Relaxed crystal structures

LuBiSe3 (R3m), relaxed in vdW-DF3-opt2:
{"group": "R3m", "cell": {"a": 4.069, "c": 28.841}, "sites": [["Lu", "3a", 0, 0, 0.6077], ["Bi", "3a", 0, 0, 0.4073], ["Se", "3a", 0, 0, 0.0013], ["Se", "3a", 0, 0, 0.7955], ["Se", "3a", 0, 0, 0.2262]]}

LaLuSe3 (Cmcm), relaxed in vdW-DF3-opt2:
{"group": "Cmcm", "cell": {"a": 4.052, "b": 13.013, "c": 9.959}, "sites": [["Lu", "4a", 0, 0, 0], ["La", "4c", 0, 0.7478, 0.25], ["Se", "4c", 0, 0.082, 0.25], ["Se", "8f", 0, 0.3572, 0.0603]]}

GeIrSe3 (R-3), relaxed in vdW-DF3-opt2:
{"group": "R-3", "cell": {"a": 6.385, "c": 18.443}, "sites": [["Ir", "6c", 0, 0, 0.3349], ["Ge", "6c", 0, 0, 0.0643], ["Se", "18f", 0.3803, 0.0044, 0.0834]]}

LuBiSe3 (P21/m), relaxed in vdW-DF3-opt2:
{"group": "P2_1/m", "cell": {"a": 7.176, "b": 4.054, "c": 9.917, "beta": 104.57}, "sites": [["Lu", "2e", 0.1375, 0.75, 0.1845], ["Bi", "2e", 0.6539, 0.25, 0.2072], ["Se", "2e", 0.2314, 0.25, 0.0066], ["Se", "2e", 0.0413, 0.25, 0.345], ["Se", "2e", 0.52, 0.75, 0.3545]]}

CsAuSe3 (C2/c), relaxed in vdW-DF3-opt2:
{"group": "C2/c", "cell": {"a": 6.566, "b": 13.324, "c": 7.529, "beta": 111.85}, "sites": [["Cs", "4e", 0, 0.3497, 0.25], ["Au", "4e", 0, 0.0741, 0.25], ["Se", "4e", 0, 0.7018, 0.25], ["Se", "8f", 0.7838, 0.0877, 0.4523]]}

TlAuSe3 (C2/c), relaxed in vdW-DF3-opt2:
{"group": "C2/c", "cell": {"a": 6.678, "b": 11.443, "c": 7.268, "beta": 105.01}, "sites": [["Tl", "4e", 0, 0.3417, 0.25], ["Au", "4e", 0, 0.0753, 0.25], ["Se", "4e", 0, 0.7147, 0.25], ["Se", "8f", 0.7526, 0.0782, 0.4494]]}

TlAuSe3 (C2/c), relaxed in vdW-DF3-opt2:
{"group": "C2/c", "cell": {"a": 8.536, "b": 10.027, "c": 8.519, "beta": 132.43}, "sites": [["Tl", "4e", 0, 0.4448, 0.25], ["Au", "4a", 0, 0, 0], ["Se", "4e", 0, 0.1344, 0.25], ["Se", "8f", 0.0837, 0.7751, 0.1844]]}

LuBiSe3 (Cmc21), relaxed in vdW-DF3-opt2:
{"group": "Cmc2_1", "cell": {"a": 4.057, "b": 13.259, "c": 10.266}, "sites": [["Lu", "4a", 0, -0.0011, 0], ["Bi", "4a", 0, 0.7237, 0.1809], ["Se", "4a", 0, 0.0791, 0.2467], ["Se", "4a", 0, 0.3647, 0.0651], ["Se", "4a", 0, 0.3615, 0.4344]]}

LuBiSe3 (C2/m), relaxed in vdW-DF3-opt2:
{"group": "C2/m", "cell": {"a": 19.316, "b": 4.047, "c": 7.184, "beta": 96.28}, "sites": [["Lu", "4i", 0.8424, 0, 0.9535], ["Bi", "4i", 0.3535, 0, 0.4513], ["Se", "4i", 0.2534, 0, 0.7728], ["Se", "4i", 0.4226, 0, 0.1306], ["Se", "4i", 0.9274, 0, 0.656]]}
